Relaxed surfaces of GeCo2Zn (P-6m2)

Miller indices refer to the conventional cell with roughly a = 2.7 Å, c = 7.6 Å. A slab's termination, or an adsorbate's site, needn't be the most stable one. Unless it was free, the lattice is the bulk crystal's, which may come from another functional.

A (10-10) slab (20 Co, 10 Ge and 10 Zn atoms), relaxed in r2SCAN with the first 16 atoms held:
40
Lattice="2.7585 0 0 0 14.9882 0 0 0 24.3722" pbc="T T F"
Ge 0 0 10.195
Zn 0 3.747 10.195
Ge 0 7.494 10.195
Zn 0 11.241 10.195
Co 0 1.777 11.788
Co 0 5.717 11.788
Co 0 9.271 11.788
Co 0 13.212 11.788
Ge 1.379 0 12.584
Zn 1.379 3.747 12.584
Ge 1.379 7.494 12.584
Zn 1.379 11.241 12.584
Co 1.379 1.777 14.177
Co 1.379 5.717 14.177
Co 1.379 9.271 14.177
Co 1.379 13.212 14.177
Ge 1.379 0 6.974
Ge 1.379 7.494 6.974
Co 0 1.743 7.667
Co 0 5.752 7.667
Co 0 9.237 7.667
Co 0 13.246 7.667
Zn 1.379 3.747 7.859
Zn 1.379 11.241 7.859
Co 1.379 1.802 9.602
Co 1.379 5.693 9.602
Co 1.379 9.296 9.602
Co 1.379 13.187 9.602
Zn 0 3.747 14.878
Zn 0 11.241 14.878
Ge 0 0 15.03
Ge 0 7.494 15.03
Co 0 1.772 16.528
Co 0 5.722 16.528
Co 0 9.266 16.528
Co 0 13.216 16.528
Zn 1.379 3.747 17.152
Zn 1.379 11.241 17.152
Ge 1.379 0 17.573
Ge 1.379 7.494 17.573

A (20-21) slab (20 Co, 10 Ge and 10 Zn atoms, net moment 0.5 μB), relaxed in r2SCAN with the first 14 atoms held:
40
Lattice="2.7585 0 0 1.3793 15.1774 0 0 0 25.7024" pbc="T T F"
Zn 2.759 10.349 11.025
Co 2.759 0.752 11.108
Ge 2.759 14.049 11.615
Co 2.759 4.643 11.728
Zn 1.379 2.572 12.205
Co 2.759 8.152 12.288
Ge 1.379 6.273 12.794
Co 2.759 12.044 12.908
Zn 1.379 9.973 13.384
Co 1.379 0.376 13.467
Ge 1.379 13.673 13.974
Co 1.379 4.267 14.088
Zn 2.759 2.196 14.564
Co 1.379 7.776 14.647
Ge 1.379 6.811 7.263
Zn 1.379 2.908 7.619
Co 2.759 4.956 7.647
Co 2.759 8.512 8.182
Zn 1.379 10.528 8.634
Ge 1.379 14.404 8.57
Co 2.759 12.539 8.783
Co 1.379 0.99 9.134
Co 1.379 4.863 9.573
Zn 2.759 2.885 9.911
Ge 2.759 6.635 10.225
Co 1.379 8.506 10.164
Co 1.379 12.363 10.698
Ge 2.759 5.904 15.216
Co 1.379 11.65 15.189
Zn 2.759 9.602 15.722
Co 1.379 15.151 15.909
Co 2.759 3.917 16.438
Ge 2.759 13.163 16.353
Zn 1.379 1.862 16.819
Co 2.759 7.368 17.065
Ge 1.379 5.462 17.726
Co 2.759 11.267 17.723
Zn 1.379 9.213 18.019
Co 2.759 14.715 18.024
Ge 1.379 12.903 18.937

A (10-11) slab (20 Co, 10 Ge and 10 Zn atoms), relaxed in r2SCAN with the first 16 atoms held:
40
Lattice="2.7585 0 0 0 15.7313 0 0 0 24.4817" pbc="T T F"
Co 1.379 4.238 10.483
Co 0 12.104 10.483
Zn 0 2.119 10.643
Zn 1.379 9.985 10.643
Co 1.379 7.623 11.562
Co 0 15.489 11.562
Ge 0 5.689 11.781
Ge 1.379 13.555 11.781
Co 0 3.513 12.759
Co 1.379 11.378 12.759
Zn 1.379 1.393 12.919
Zn 0 9.259 12.919
Co 0 6.898 13.838
Co 1.379 14.764 13.838
Ge 1.379 4.963 14.057
Ge 0 12.829 14.057
Ge 0 6.589 6.818
Ge 1.379 14.455 6.818
Co 0 0.567 7.619
Co 1.379 8.433 7.619
Zn 1.379 2.583 8.24
Zn 0 10.449 8.24
Co 0 4.623 8.443
Co 1.379 12.488 8.443
Ge 1.379 6.36 9.288
Ge 0 14.226 9.288
Co 1.379 0.385 9.547
Co 0 8.251 9.547
Zn 0 0.72 15.033
Zn 1.379 8.586 15.033
Co 1.379 2.878 15.09
Co 0 10.743 15.09
Co 1.379 6.218 16.013
Co 0 14.084 16.013
Ge 0 4.425 16.73
Ge 1.379 12.291 16.73
Co 0 2.132 17.045
Co 1.379 9.998 17.045
Zn 1.379 0.039 17.229
Zn 0 7.904 17.229

A (10-12) slab (24 Co, 12 Ge and 12 Zn atoms), relaxed in r2SCAN with the first 16 atoms held:
48
Lattice="2.7585 0 0 0 17.7753 0 0 0 24.4798" pbc="T T F"
Zn 0 0.591 11.039
Ge 1.379 5.035 11.039
Zn 0 9.479 11.039
Ge 1.379 13.922 11.039
Co 0 6.961 11.322
Co 0 15.849 11.322
Co 1.379 2.681 11.427
Co 1.379 11.568 11.427
Ge 0 3.75 13.053
Zn 1.379 8.194 13.053
Ge 0 12.638 13.053
Zn 1.379 17.082 13.053
Co 1.379 5.677 13.337
Co 1.379 14.564 13.337
Co 0 1.396 13.441
Co 0 10.284 13.441
Ge 1.379 7.415 6.688
Ge 1.379 16.303 6.688
Zn 0 2.853 7.07
Zn 0 11.741 7.07
Co 0 0.361 7.555
Co 1.379 4.914 7.563
Co 0 9.248 7.555
Co 1.379 13.802 7.563
Ge 0 6.336 8.906
Ge 0 15.224 8.906
Zn 1.379 1.831 9.077
Zn 1.379 10.718 9.077
Co 1.379 8.183 9.327
Co 1.379 17.07 9.327
Co 0 3.943 9.446
Co 0 12.831 9.446
Zn 0 6.971 14.948
Zn 0 15.859 14.948
Ge 1.379 2.405 15.074
Ge 1.379 11.293 15.074
Co 0 4.405 15.392
Co 0 13.292 15.392
Co 1.379 0.16 15.569
Co 1.379 9.048 15.569
Zn 1.379 5.835 16.953
Zn 1.379 14.723 16.953
Co 1.379 3.288 17.18
Co 0 7.911 17.25
Co 1.379 12.176 17.18
Co 0 16.798 17.25
Ge 0 1.33 17.536
Ge 0 10.217 17.536
